Relaxed structures: amorphous Ca70Ti20B5La5

A learned potential made each cell by melting and quenching, and DFT then relaxed it at 0 K.

A cell of the glass, with its volume free (5 B, 70 Ca, 5 La and 20 Ti atoms), relaxed in r2SCAN:
100
Lattice="15.3569 0 0 0 15.3569 0 0 0 15.3569" pbc="T T T"
Ca 14.854 2.452 0.358
Ca 12.14 5.774 0.393
Ca 14.503 8.782 0.559
Ca 9.204 1.031 0.718
Ca 6.78 8.669 0.691
Ca 8.85 11.929 0.694
Ca 1.227 11.687 1.336
Ca 6.041 2.176 1.785
Ca 10.306 8.694 1.819
Ca 2.941 14.928 1.975
Ca 8.677 4.931 2.175
Ca 3.136 7.757 2.274
Ca 4.982 11.258 2.283
Ca 2.775 3.645 2.541
Ca 12.01 2.711 2.691
Ca 14.503 14.647 2.748
Ca 14.925 5.802 3.008
Ca 10.922 13.962 3.013
Ca 6.822 14.091 3.023
La 12.836 10.339 3.738
Ti 0.421 9.22 3.796
Ti 2.458 10.646 4.144
Ca 6.731 7.994 4.442
Ti 0.177 11.955 4.428
Ca 8.774 11.067 4.485
Ca 8.68 1.368 4.676
Ca 11.351 6.469 4.661
Ti 2.541 13.291 4.719
Ca 4.74 0.947 5.123
Ca 1.143 1.114 5.153
Ca 6.009 4.407 5.27
Ti 12.916 12.712 5.519
Ca 12.724 0.635 5.826
Ca 3.096 8.209 5.776
B 0.991 9.935 5.761
Ca 2.158 4.808 5.875
Ca 4.959 11.408 5.932
Ca 14.026 3.87 6.292
Ca 14.658 7.632 6.399
Ti 14.495 10.821 6.622
Ti 15.109 13.601 6.602
Ti 1.773 11.787 6.685
La 10.58 13.44 6.717
Ca 10.433 3.355 6.877
Ca 7.198 13.996 7.021
Ca 11.191 9.653 7.075
Ca 8.502 6.364 7.586
Ca 3.5 14.315 7.902
Ca 3.625 2.711 8.336
Ti 13.138 12.336 8.284
Ca 7.02 9.857 8.537
Ca 7.143 2.268 8.631
Ca 4.746 6.436 8.576
Ca 1.585 9.428 8.667
Ti 13.267 14.784 8.685
La 0.385 1.428 8.792
La 10.161 0.209 9.112
Ca 12.263 5.68 9.156
Ti 12.792 2.01 9.272
Ca 0.668 5.285 9.315
Ca 0.587 13.032 9.769
Ca 9.853 11.9 9.929
Ca 13.472 9.401 9.96
Ti 10.618 3.123 10.254
Ca 9.761 8.035 10.668
Ca 6.76 14.259 10.726
Ca 4.063 11.375 10.752
Ca 7.868 4.747 11.14
Ti 14.203 0.489 11.255
Ca 3.166 0.254 11.402
Ti 12.938 3.311 11.642
Ca 4.072 4.23 11.665
Ca 2.189 7.588 11.707
Ca 12.758 13.022 11.677
Ti 8.923 1.632 11.754
Ti 11.639 0.885 11.856
Ca 5.893 7.772 11.923
Ca 0.588 3.016 12.271
Ti 10.985 4.99 12.409
B 10.726 2.821 12.467
Ca 13.903 6.586 12.576
Ca 0.285 10.668 12.802
Ca 7.545 10.789 12.779
B 13.501 1.495 13.225
B 13.221 15.154 13.178
Ca 9.595 14.185 13.27
La 6.653 1.714 13.351
Ca 11.43 9.71 13.545
B 10.312 1.564 13.624
Ca 0.38 14.628 13.903
Ti 9.183 3.532 13.964
Ca 9.028 6.854 14.101
Ti 12.005 2.998 14.223
Ca 3.652 9.744 14.371
Ca 5.254 13.616 14.439
Ca 3.214 2.013 14.646
Ca 1.555 5.747 14.848
Ti 12.12 0.54 14.861
Ca 5.547 5.245 15.031
Ca 12.848 12.682 15.345

A cell of the glass, with its volume free (5 B, 70 Ca, 5 La and 20 Ti atoms), relaxed in r2SCAN:
100
Lattice="15.4281 0 0 0 15.4281 0 0 0 15.4281" pbc="T T T"
Ti 0.231 8.083 0.12
Ca 1.466 1.75 0.414
Ti 2.623 7.026 0.713
Ca 11.441 14.92 0.83
Ca 6.882 4.312 0.952
Ti 14.647 10.514 1.075
Ca 3.577 13.957 1.152
Ca 6.343 10.935 1.459
Ca 7.41 15.238 1.481
Ti 3.725 4.542 1.568
Ti 1.423 4.63 1.914
B 0.668 6.856 1.981
Ca 7.977 7.589 2.027
Ca 13.456 2.199 2.063
Ti 13.998 7.954 2.067
La 11.533 9.451 2.134
Ca 11.666 5.575 2.219
Ti 4.28 8.502 2.243
Ti 1.416 9.069 2.388
Ti 1.126 11.847 2.378
Ca 9.551 12.425 2.394
Ti 3.503 10.961 2.839
La 4.525 1.837 2.87
Ca 9.609 2.641 3.067
La 13.894 13.207 3.144
Ti 5.135 6.069 3.211
Ti 14.96 5.354 3.336
Ti 2.382 6.671 3.55
B 0.177 7.46 3.555
Ti 14.728 10.221 3.735
B 2.957 8.885 4.116
Ca 0.856 2.072 4.269
Ti 3.286 4.215 4.327
B 4.204 7.722 4.342
Ca 5.532 13.156 4.377
Ca 8.226 9.856 4.698
Ti 4.939 9.806 4.78
Ca 1.854 13.977 4.848
Ca 10.899 15.064 4.812
Ti 2.057 10.719 5.004
Ca 6.599 4.028 5.099
B 4.016 6.215 5.169
Ca 9.52 6.304 5.197
Ca 13.158 7.621 5.235
Ti 0.854 8.56 5.294
Ca 11.683 11.379 5.411
Ca 7.46 0.484 5.57
Ca 13.058 3.514 5.553
Ti 5.975 7.261 5.571
Ca 0.89 5.596 6.272
Ti 3.433 8.237 6.324
Ca 3.984 1.173 6.558
Ca 9.946 2.958 7.035
Ca 14.945 11.387 6.978
Ca 13.804 15.055 6.965
Ca 8.312 12.588 7.08
Ca 3.796 11.775 7.407
Ca 4.117 5.061 7.596
Ca 10.125 9.101 7.882
Ca 0.944 2.274 8.03
Ca 6.251 9.369 8.087
Ca 12.1 5.852 8.48
Ca 7.829 5.982 8.545
Ca 6.821 2.499 8.765
Ca 1.563 8.982 8.841
Ca 1.5 14.169 9.168
Ca 9.817 15.378 9.195
Ca 11.845 12.249 9.282
Ca 5.618 14.248 9.43
Ca 13.055 2.359 9.547
Ca 0.807 5.381 10.019
Ca 13.356 8.932 10.315
Ca 4.454 7.037 10.617
Ca 3.794 2.537 10.716
Ca 8.297 11.526 10.774
Ca 9.924 3.525 11.07
Ca 4.198 10.918 11.297
Ca 9.591 7.736 11.37
Ca 13.714 14.583 11.377
Ca 7.147 0.834 11.983
Ca 13.143 5.395 12.045
Ca 0.313 11.453 11.98
Ca 0.502 2.143 12.145
Ca 6.7 4.625 12.436
Ca 1.286 7.927 12.608
Ca 2.934 14.531 12.669
Ca 10.015 14.294 12.88
Ca 12.668 1.958 13.713
Ca 6.367 13.082 13.812
La 2.777 4.804 13.998
Ca 12.399 11.822 13.994
Ca 12.767 8.339 14.227
Ca 5.571 7.816 14.401
Ca 9.94 5.851 14.485
Ca 9.05 10.071 14.472
Ca 4.931 1.734 14.622
Ca 9.229 2.219 14.71
Ca 15.237 13.951 15.106
La 2.61 10.496 15.178
Ca 14.592 5.152 15.352

A cell of the glass, with its volume free (5 B, 70 Ca, 5 La and 20 Ti atoms), relaxed in r2SCAN:
100
Lattice="15.36 0 0 0 15.36 0 0 0 15.36" pbc="T T T"
Ca 1.946 15.296 0.078
Ti 13.998 3.676 0.421
Ca 14.77 6.882 0.586
Ca 5.438 6.085 0.738
Ca 13.519 14.024 0.777
Ti 14.594 1.82 1.194
Ca 9.635 12.646 1.224
Ca 8.293 8.492 1.366
Ca 2.615 8.996 1.702
Ca 8.15 0.787 1.934
Ca 11.452 6.363 2.019
Ca 5.731 11.205 2.345
Ca 5.104 2.991 2.408
Ca 11.505 2.521 2.562
Ca 1.193 12.658 2.653
Ca 12.829 10.804 2.829
La 1.645 2.061 2.928
Ca 2.455 5.655 2.899
Ca 4.528 14.829 3.056
La 8.136 5.1 3.674
Ca 14.352 4.248 3.764
Ca 14.421 0.153 4.073
Ca 11.033 14.531 4.374
Ca 14.615 7.906 4.491
Ca 9.426 10.157 4.517
Ca 5.6 8.039 4.621
Ca 7.795 13.657 4.639
Ti 6.787 2.369 5.135
Ca 2.157 10.164 5.159
Ti 5.219 4.713 5.318
Ti 9.444 2.298 5.592
Ti 4.125 2.176 5.696
Ca 11.258 5.468 5.866
Ca 2.171 14.719 5.886
B 8.093 0.582 6.055
Ca 14.393 12.276 6.128
Ca 4.853 12.294 6.173
Ca 2.388 6.372 6.317
Ti 5.666 0.019 6.472
Ti 7.925 4.513 6.56
Ca 12.689 1.975 6.717
Ca 1.026 2.807 6.785
B 5.926 3.511 6.975
Ca 8.39 7.53 7.153
Ca 12.111 9.091 7.254
Ti 9.91 0.557 7.506
B 5.452 1.99 7.48
Ca 10.795 12.642 7.507
Ti 7.808 14.409 7.712
Ti 7.739 2.069 7.773
Ti 3.843 3.768 7.798
Ca 7.539 10.943 7.884
Ti 5.7 5.64 7.956
Ti 10.03 3.364 8.147
Ca 14.378 5.718 8.166
Ca 0.367 9.164 8.243
Ca 4.208 9.21 8.178
Ti 3.779 0.849 8.401
B 6.032 0.82 8.611
Ca 2.249 12.572 8.867
Ca 15.213 0.083 9.202
Ti 7.966 5.025 9.249
Ti 5.534 14.135 9.177
Ti 5.885 3.308 9.336
Ti 8.02 0.432 9.93
Ca 10.932 6.211 9.851
Ca 13.581 11.785 9.888
Ca 2.801 6.328 10.02
Ca 12.819 3.129 10.31
Ca 6.694 8.038 10.496
Ca 11.46 15.254 10.506
Ca 10.232 9.759 10.57
La 8.529 13.001 10.588
Ti 5.624 1.11 10.863
Ca 2.538 2.728 10.921
La 8.919 3.077 11.325
Ca 5.379 11.647 11.301
B 6.307 14.44 11.289
Ca 13.735 8.404 11.624
Ca 1.945 9.995 11.58
Ca 3.472 14.598 11.874
Ca 5.58 4.922 12.181
Ca 15.208 5.151 12.254
Ca 0.041 13.332 12.602
La 8.232 0.045 13.021
Ca 14.803 1.533 13.177
Ca 8.722 6.989 13.215
Ca 11.661 12.605 13.151
Ca 8.319 10.916 13.628
Ca 11.907 5.211 13.673
Ca 2.434 7.153 13.801
Ca 5.365 9.114 14.09
Ca 5.177 1.914 14.268
Ca 11.507 1.388 14.432
Ca 11.491 9.159 14.748
Ca 2.94 11.791 14.69
Ca 5.959 13.611 14.772
Ca 14.944 10.452 14.881
Ca 1.94 3.717 15.069
Ca 8.555 3.895 15.299

A cell of the glass, with its volume free (5 B, 70 Ca, 5 La and 20 Ti atoms), relaxed in r2SCAN:
100
Lattice="15.3942 0 0 0 15.3942 0 0 0 15.3942" pbc="T T T"
Ca 15.359 2.365 0.131
Ca 9.03 13.842 0.543
Ca 7.923 3.159 0.711
Ca 13.612 11.054 1.436
Ca 4.082 12.528 1.384
Ca 13.111 14.779 1.458
Ca 2.891 0.797 1.567
Ca 4.064 7.962 1.639
Ca 7.931 7.565 1.991
Ca 12.476 7.726 2.103
Ca 6.411 0.148 2.403
Ca 12.922 3.831 2.419
Ca 5.573 4.6 2.937
Ca 1.228 4.607 3.059
Ca 7.012 11.11 3.232
Ca 0.614 8.488 3.291
Ca 10.669 12.246 3.343
La 10.229 1.047 3.356
Ca 0.815 12.764 3.496
Ca 9.703 4.95 3.985
Ca 15.325 1.132 4.259
Ca 9.949 8.891 4.792
Ca 3.573 2.27 5.003
Ca 3.598 10.1 5.073
Ca 4.227 13.829 5.217
Ca 3.309 6.325 5.38
Ca 13.463 10.4 5.367
Ca 8.014 13.986 5.437
Ca 7.234 2.574 5.639
Ca 13.005 6.531 5.642
Ca 12.761 14.207 5.698
Ca 6.822 6.792 6.046
Ca 12.26 2.862 6.066
Ca 0.504 4.007 7.046
Ca 6.85 10.678 7.078
Ca 0.708 8.1 7.208
Ca 10.367 11.799 7.32
Ca 0.928 12.042 7.342
Ca 9.859 0.663 7.556
Ca 2.128 0.338 7.892
Ca 9.241 4.228 8.349
La 4.022 4.153 8.403
La 5.749 0.531 8.475
Ca 9.445 8.243 8.479
Ca 14.065 0.767 8.566
Ca 4.056 8.397 8.899
Ca 4.335 12.379 8.939
Ti 7.803 13.817 8.897
Ca 13.073 8.959 9.077
Ca 12.846 5.127 9.275
Ca 13.348 12.743 9.501
Ti 10.335 13.892 9.719
Ti 8.376 11.693 9.975
Ti 6.482 2.898 10.317
Ti 0.105 3.161 10.251
Ca 6.692 6.099 10.269
B 2.271 3.653 10.478
Ca 1.065 6.093 10.585
Ti 8.615 0.495 10.702
Ti 1.385 1.404 10.726
La 11.399 1.681 10.703
Ti 4.015 2.046 10.862
Ca 0.844 9.908 10.907
B 8.619 13.627 11.067
Ca 1.059 13.485 11.215
Ti 6.41 13.095 11.298
Ti 3.636 14.898 11.294
Ca 10.874 10.732 11.371
Ca 6.892 9.501 11.483
Ti 4.171 4.518 11.621
Ti 6.143 0.38 11.799
Ca 10.215 7.151 11.832
Ca 9.071 3.74 12.23
B 7.945 14.414 12.412
Ca 14.221 0.628 12.523
Ti 1.731 3.533 12.61
Ca 13.429 4.386 12.824
Ca 3.884 11.593 12.754
Ti 8.36 12.225 12.835
La 10.711 14.361 12.787
B 4.364 1.103 12.854
Ti 5.968 2.886 12.958
Ca 3.525 7.645 12.974
B 3.736 2.68 13.081
Ti 2.236 0.97 13.26
Ca 13.463 8.325 13.323
Ca 13.606 12.013 13.301
Ti 8.089 0.875 13.632
Ca 6.82 6.272 14.042
Ti 6.425 13.859 14.025
Ti 3.918 14.515 14.016
Ti 5.535 1.074 14.704
Ca 11.232 1.937 14.859
Ca 6.45 10.389 14.971
Ca 0.854 13.811 15.047
Ca 10.202 10.027 15.116
Ca 1.332 10.097 15.098
Ca 3.716 4.21 15.2
Ca 10.611 5.711 15.233
Ca 0.476 6.263 15.192

A cell of the glass, with its volume free (5 B, 70 Ca, 5 La and 20 Ti atoms), relaxed in r2SCAN:
100
Lattice="15.3918 0 0 0 15.3918 0 0 0 15.3918" pbc="T T T"
Ca 1.743 4.183 0.05
Ca 9.103 4.863 0.226
Ti 9.851 10.228 0.199
Ti 7.308 11.122 0.204
Ca 13.106 4.568 0.265
Ca 3.279 0.008 0.483
Ti 5.719 8.942 0.521
Ca 5.578 3.012 0.708
Ca 0.24 12.393 0.731
Ti 9.307 12.807 0.868
Ca 13.507 8.798 1.166
B 7.884 9.323 1.482
Ti 9.823 8.06 1.741
Ti 7.186 7.167 1.824
La 11.913 11.776 1.81
Ca 9.339 1.103 2.259
Ti 7.201 13.036 2.315
La 4.294 6.916 2.842
Ti 6.158 10.095 2.926
Ti 9.016 10.843 2.867
Ca 0.217 6.273 2.971
B 10.982 9.49 2.987
Ca 2.001 9.889 3.026
Ca 12.661 15.001 2.996
B 8.017 8.845 3.139
Ca 2.962 3.12 3.351
Ca 3.985 12.853 3.426
Ca 1.06 15.043 3.444
Ca 5.78 0.488 3.529
Ca 14.255 2.793 3.476
Ca 11.195 5.45 3.461
Ca 7.214 4.383 3.618
Ti 9.722 13.281 3.716
Ti 12.509 8.394 4.279
Ca 14.363 11.635 4.297
Ti 9.679 8.254 4.54
Ti 6.79 7.68 4.587
Ti 7.047 12.325 4.552
Ti 10.986 10.695 4.948
Ti 8.374 14.768 5.2
Ti 7.796 9.984 5.328
B 11.358 7.118 5.615
Ca 10.841 2.011 5.695
Ca 4.642 9.985 5.997
Ca 1.148 8.049 6.106
B 11.284 8.755 6.069
La 11.638 13.659 6.205
Ca 0.926 3.9 6.269
Ca 13.267 5.573 6.3
Ti 9.004 12.294 6.294
Ca 3.181 0.99 6.408
Ca 4.464 5.543 6.394
Ca 9.051 5.548 6.466
Ca 1.758 12.479 6.475
Ca 14.682 0.167 6.631
Ca 6.863 2.327 6.657
Ca 5.626 13.777 6.897
Ti 9.831 9.825 7.307
Ca 13.327 9.885 7.251
Ca 7.099 8.052 8.197
Ca 8.997 15.042 8.311
La 11.086 7.296 8.359
Ca 13.42 2.815 8.806
Ca 7.302 11.639 9.218
Ca 2.586 3.652 9.321
Ca 3.393 8.241 9.262
Ca 15.371 6.427 9.428
Ca 9.574 3.174 9.517
Ca 11.077 12.133 9.579
Ca 14.958 12.38 9.601
Ca 1.532 0.204 9.661
Ca 3.451 12.138 9.73
Ca 5.552 0.822 9.798
Ca 5.947 4.812 9.878
Ca 13.275 9.123 10.896
La 12.2 5.539 10.958
Ca 9.55 9.13 11.001
Ca 12.986 15.249 11.151
Ca 9.061 15.157 11.773
Ca 8.642 5.964 11.977
Ca 15.171 3.158 12.131
Ca 2.863 5.981 12.127
Ca 1.452 10.081 12.342
Ca 5.341 13.612 12.423
Ca 5.665 9.431 12.451
Ca 3.487 2.039 12.742
Ca 7.21 2.666 12.811
Ca 1.254 13.912 12.844
Ca 11.194 2.755 13.024
Ca 8.985 11.925 13.058
Ca 14.882 6.802 13.346
Ca 12.855 11.652 13.435
Ca 11.237 7.658 13.976
Ca 5.629 6.081 14.412
Ti 8.064 8.415 14.846
Ca 11.365 14.833 14.777
Ca 7.133 14.956 15.136
Ca 14.834 0.937 15.296
Ca 2.346 8.072 15.319
Ca 3.979 11.659 15.343

A cell of the glass, with its volume free (5 B, 70 Ca, 5 La and 20 Ti atoms), relaxed in r2SCAN:
100
Lattice="15.3115 0 0 0 15.3115 0 0 0 15.3115" pbc="T T T"
Ti 5.622 9.907 0.018
Ca 3.193 3.326 0.493
Ca 5.638 6.677 0.586
B 3.847 8.764 0.566
Ca 14.547 13.406 0.97
Ca 6.881 14.592 1.226
Ti 1.919 0.332 1.343
B 3.823 10.487 1.267
Ti 1.765 11.58 1.265
Ca 11.799 3.63 1.372
La 15.252 2.993 1.562
Ca 11.409 11.395 1.755
Ca 11.683 7.625 1.961
Ti 2.122 9.009 1.958
Ti 3.537 13.553 2.042
Ca 8.111 9.212 2.118
Ca 11.451 15.078 2.346
Ti 4.523 0.902 2.422
Ti 5.586 11.638 2.368
Ca 8.705 2.096 2.603
Ca 14.929 6.327 2.595
Ti 4.707 8.937 2.657
Ca 5.811 3.838 3.007
Ca 8.963 5.776 3.394
Ca 14.622 10.107 3.426
Ti 2.072 1.955 3.534
Ca 2.976 5.652 3.546
Ti 3.117 11.075 3.499
B 5.406 14.079 3.49
Ca 8.482 12.963 3.812
La 14.377 1.126 3.973
B 4.527 12.767 4.123
Ca 0.82 13.352 4.2
Ti 6.27 0.549 4.48
Ti 3.492 14.886 4.607
Ca 11.729 3.61 5.041
Ti 4.052 2.138 5.078
Ca 10.305 9.602 5.176
Ca 12.489 12.99 5.415
Ca 6.02 10.506 5.459
Ca 6.056 6.833 5.574
Ca 2.435 8.717 5.56
La 0.425 3.937 5.669
Ca 13.208 7.106 5.708
Ti 5.828 13.741 5.737
Ca 9.709 0.408 5.831
Ti 1.572 1.093 6.019
Ti 3.525 12.427 6.102
Ca 7.24 3.278 6.245
Ca 9.732 6.205 7.041
Ca 14.63 10.25 7.081
Ca 3.722 4.347 7.532
Ca 13.213 0.953 7.578
Ca 9.224 12.468 7.586
La 3.86 0.088 7.677
Ca 0.614 13.813 7.825
Ca 0.922 6.872 8.524
Ca 7.219 0.451 8.711
Ca 10.149 2.96 8.686
Ca 7.867 8.96 8.678
Ca 11.485 9.014 8.719
Ca 13.224 4.938 8.861
Ca 4.458 8.109 8.937
Ca 5.61 12.226 8.867
Ca 1.043 2.277 9.148
Ca 2.042 10.84 9.336
Ca 6.924 5.291 9.468
Ca 12.827 12.253 9.616
Ca 10.473 15.04 10.604
Ca 4.552 2.237 11.051
Ca 10.341 6.303 11.087
Ca 9.067 11.383 11.203
Ca 14.378 15.172 11.197
Ca 13.982 8.456 11.318
Ca 3.061 14.034 11.374
Ca 8.306 2.921 11.794
Ca 0.761 4.698 11.911
Ca 12.245 3.019 12.005
Ca 2.287 8.251 12.036
La 4.788 10.66 12.367
Ca 6.636 14.492 12.492
Ca 4.65 5.587 12.57
Ca 0.314 11.835 12.597
Ca 7.225 8.146 12.676
Ca 1.601 1.328 13.417
Ca 11.948 12.807 13.485
Ca 10.848 9.045 13.826
B 4.217 8.56 14.147
Ca 13.396 5.902 14.232
Ca 9.843 0.653 14.364
Ca 13.563 0.912 14.65
Ti 2.739 10.277 14.578
Ti 2.192 13.525 14.729
Ca 6.361 2.545 14.776
Ca 9.179 5.381 14.774
Ca 8.272 11.891 14.812
Ca 2.076 6.769 15.128
Ti 4.046 15.228 15.07
Ca 14.596 9.506 15.167
Ti 4.573 12.33 15.177
